Relaxed structures from a DFT study of the aqueous cleavage of the Si-N bond of Si(OSiH3)(NH2)2-NHSiH3 (a cluster model of silicon oxynitride) by acid hydrolysis with H3O⁺; 3 further explicit waters

They can include metastable forms and fragments. Learned potentials proposed many of the starting structures.

The reactants' complex (20 H, 3 N, 5 O and 3 Si atoms, charge +1, singlet), relaxed in B3LYP-D4 in a continuum of water:
31
pbc="F F F"
N 0.941 -1.134 -1.315
Si -0.502 -1.044 -0.193
N 0.125 -1.645 1.274
O -1.608 -1.914 -0.988
Si -2.75 -3.093 -1.152
N -1.046 0.543 -0.064
Si -2.358 1.308 -0.912
O 2.143 0.201 2.167
O 2.903 0.63 -0.491
O 0.55 2.375 1.684
O 1.56 3.042 -0.773
H 1.718 -0.47 -1.025
H 0.683 -0.884 -2.278
H -0.497 -1.618 2.084
H 0.612 -2.543 1.257
H -2.35 -3.982 -2.266
H -4.048 -2.449 -1.456
H -2.848 -3.866 0.108
H -0.533 1.163 0.578
H -2.249 1.078 -2.374
H -3.68 0.794 -0.473
H -2.28 2.759 -0.625
H 2.607 -0.09 2.966
H 1.357 -2.074 -1.368
H 1.487 -0.507 1.951
H 1.182 2.964 0.135
H 2.819 0.508 0.48
H 0.284 2.919 2.44
H 2.502 1.516 -0.658
H 2.12 3.833 -0.75
H 1.156 1.681 2.037

The products' complex (20 H, 3 N, 5 O and 3 Si atoms, charge +1, singlet), relaxed in B3LYP-D4 in a continuum of water:
31
pbc="F F F"
N 2.335 1.371 -0.76
Si 1.082 -0.071 -1.116
N -0.178 -1.526 -1.495
O -0.161 1.019 -1.199
Si -1.054 1.985 -2.186
N -1.319 0.917 1.668
Si -0.143 0.911 2.958
O 1.465 -0.679 0.358
O 1.959 -0.383 -2.489
O -2.03 -1.631 0.839
O 0.305 -2.905 1.392
H -2.948 -1.871 1.031
H 2.073 1.897 0.079
H -0.936 -1.563 -0.792
H -0.634 -1.42 -2.407
H -0.192 3.031 -2.79
H -2.108 2.617 -1.36
H -1.673 1.177 -3.265
H -0.956 1.112 0.731
H -0.826 1.409 4.178
H 1.03 1.775 2.662
H 0.35 -0.461 3.22
H 1.056 -1.509 0.713
H -1.888 -0.716 1.218
H 3.287 1.024 -0.603
H 0.504 -2.933 2.341
H 0.259 -2.453 -1.498
H -2.129 1.517 1.829
H -0.623 -2.572 1.332
H 1.701 -1.117 -3.064
H 2.394 2.047 -1.528

An intermediate (20 H, 3 N, 5 O and 3 Si atoms, charge +1, singlet), relaxed in B3LYP-D4 in a continuum of water:
31
pbc="F F F"
N -2.045 1.191 -1.267
Si -0.605 0.026 -0.598
N 0.834 -1.077 0.174
O 0.263 1.395 -0.171
Si 1.378 2.36 -0.919
N -0.364 -0.629 -2.175
Si 0.68 -1.838 -2.856
O -1.696 -0.524 0.501
O -0.103 2.024 2.567
O -1.159 -2.154 2.597
O 0.923 -0.451 3.072
H -2.38 1.803 -0.516
H -2.861 0.663 -1.594
H 1.75 -0.937 -0.264
H 0.969 -0.835 1.172
H 1.771 3.41 0.046
H 0.783 2.977 -2.13
H 2.561 1.556 -1.309
H -0.989 -0.253 -2.889
H 2.113 -1.501 -2.648
H 0.459 -3.175 -2.244
H 0.391 -1.906 -4.307
H -0.374 -1.652 2.922
H -1.762 1.806 -2.037
H -0.823 -3.037 2.378
H -1.046 2.096 2.779
H 0.65 -2.087 0.163
H 0.575 0.475 3.024
H -1.463 -1.176 1.209
H 1.638 -0.443 3.725
H -0.07 1.894 1.596

An intermediate (20 H, 3 N, 5 O and 3 Si atoms, charge +1, singlet), relaxed in B3LYP-D4 in a continuum of water:
31
pbc="F F F"
N 1.283 -1.1 -2.163
Si 0.494 -0.333 -0.524
N 1.607 0.992 -0.615
O 0.94 -1.68 0.328
Si 0.358 -3.089 0.934
N -1.07 -0.313 -1.25
Si -2.634 -0.289 -0.504
O -0.902 2.914 0.989
O 0.091 3.211 -1.533
O -0.265 0.395 1.037
O 0.823 -0.144 3.36
H 2.273 -1.332 -2.032
H 1.233 -0.483 -2.982
H 2.442 0.911 -1.192
H 1.843 1.473 0.251
H -0.574 -2.833 2.059
H 1.508 -3.887 1.419
H -0.361 -3.847 -0.122
H -1.112 -0.494 -2.253
H -3.615 -0.627 -1.567
H -3.006 1.032 0.062
H -2.753 -1.293 0.584
H -0.523 1.379 1.048
H 0.819 -1.974 -2.428
H -0.622 3.165 0.071
H 1.724 -0.496 3.277
H 0.685 2.441 -1.333
H 0.164 0.17 1.92
H 0.686 3.965 -1.665
H 0.33 -0.837 3.829
H -1.868 3.002 0.996

An intermediate (20 H, 3 N, 5 O and 3 Si atoms, charge +1, singlet), relaxed in B3LYP-D4 in a continuum of water:
31
pbc="F F F"
N -1.872 0.607 0.684
Si -0.515 -0.517 -0.328
N 0.206 -0.889 1.237
O 0.658 -1.403 -1.236
Si 2.192 -1.915 -1.368
N -1.819 -1.426 -1.012
Si -1.618 -2.736 -2.121
O 2.023 1.011 1.846
O 0.706 3.058 2.197
O -0.085 0.979 -1.008
O -0.3 3.47 -0.074
H -1.425 1.312 1.278
H -2.481 0.052 1.293
H -0.395 -0.86 2.061
H 0.726 -1.766 1.269
H 2.289 -2.886 -2.488
H 2.647 -2.587 -0.12
H 3.119 -0.783 -1.642
H -2.781 -1.217 -0.755
H -2.986 -3.25 -2.412
H -1.011 -2.347 -3.42
H -0.829 -3.872 -1.577
H 2.497 0.727 2.643
H -2.485 1.12 0.043
H 1.362 0.263 1.621
H 1.29 2.144 2.086
H 0.275 3.272 1.266
H 0.24 4.074 -0.607
H -0.016 2.886 2.827
H -0.219 2.573 -0.503
H 0.609 0.907 -1.679

An intermediate (20 H, 3 N, 5 O and 3 Si atoms, charge +1, singlet), relaxed in B3LYP-D4 in a continuum of water:
31
pbc="F F F"
N -1.394 0.408 -0.668
Si 0.105 -0.383 0.31
N 1.689 -1.281 1.029
O -0.759 -1.853 0.463
Si -1.957 -2.618 1.25
N -0.351 0.343 1.857
Si 0.144 1.879 2.439
O 0.674 -1.184 -1.42
O 1.05 0.986 -0.185
O 0.802 0.308 -3.563
O 0.532 2.667 -2.238
H 0.721 -0.611 -2.255
H -1.448 0.136 -1.654
H 2.358 -0.628 1.448
H 2.203 -1.832 0.335
H -1.761 -2.557 2.725
H -1.984 -4.04 0.83
H -3.277 -2.002 0.939
H 0.69 1.233 -3.222
H -0.31 3.015 1.59
H -0.46 2.066 3.788
H 1.618 2.031 2.597
H 0.744 2.148 -1.419
H 2.007 0.865 -0.251
H -2.287 0.145 -0.242
H 1.254 3.307 -2.333
H 1.411 -1.926 1.773
H 0.049 0.157 -4.155
H -0.885 -0.215 2.519
H 0.182 -1.992 -1.638
H -1.357 1.431 -0.65

An intermediate (20 H, 3 N, 5 O and 3 Si atoms, charge +1, singlet), relaxed in B3LYP-D4 in a continuum of water:
31
pbc="F F F"
N -1.541 -1.831 -0.088
Si -0.582 -0.233 0.57
N 0.44 1.345 1.121
O -1.561 0.749 -0.452
Si -2.998 1.515 -0.371
N 0.608 -0.422 -0.998
Si 0.034 0.295 -2.553
O -1.672 -0.05 1.891
O 0.565 -1.261 1.39
O 3.093 0.985 -0.275
O 3.253 -1.028 1.54
H 3.73 0.948 -1.003
H -1.958 -1.721 -1.017
H 1.323 1.505 0.619
H 0.689 1.269 2.112
H -4.112 0.579 -0.069
H -2.996 2.594 0.652
H -3.252 2.131 -1.699
H 3.341 0.254 0.345
H -1.246 -0.315 -2.953
H 0.004 1.763 -2.442
H 1.068 -0.086 -3.549
H 0.257 -1.662 2.214
H 2.27 -1.163 1.488
H -0.955 -2.671 -0.116
H 3.642 -1.861 1.234
H -0.116 2.198 1.022
H 1.533 0.002 -0.785
H 0.835 -1.415 -1.127
H -1.38 -0.373 2.753
H -2.316 -2.04 0.548
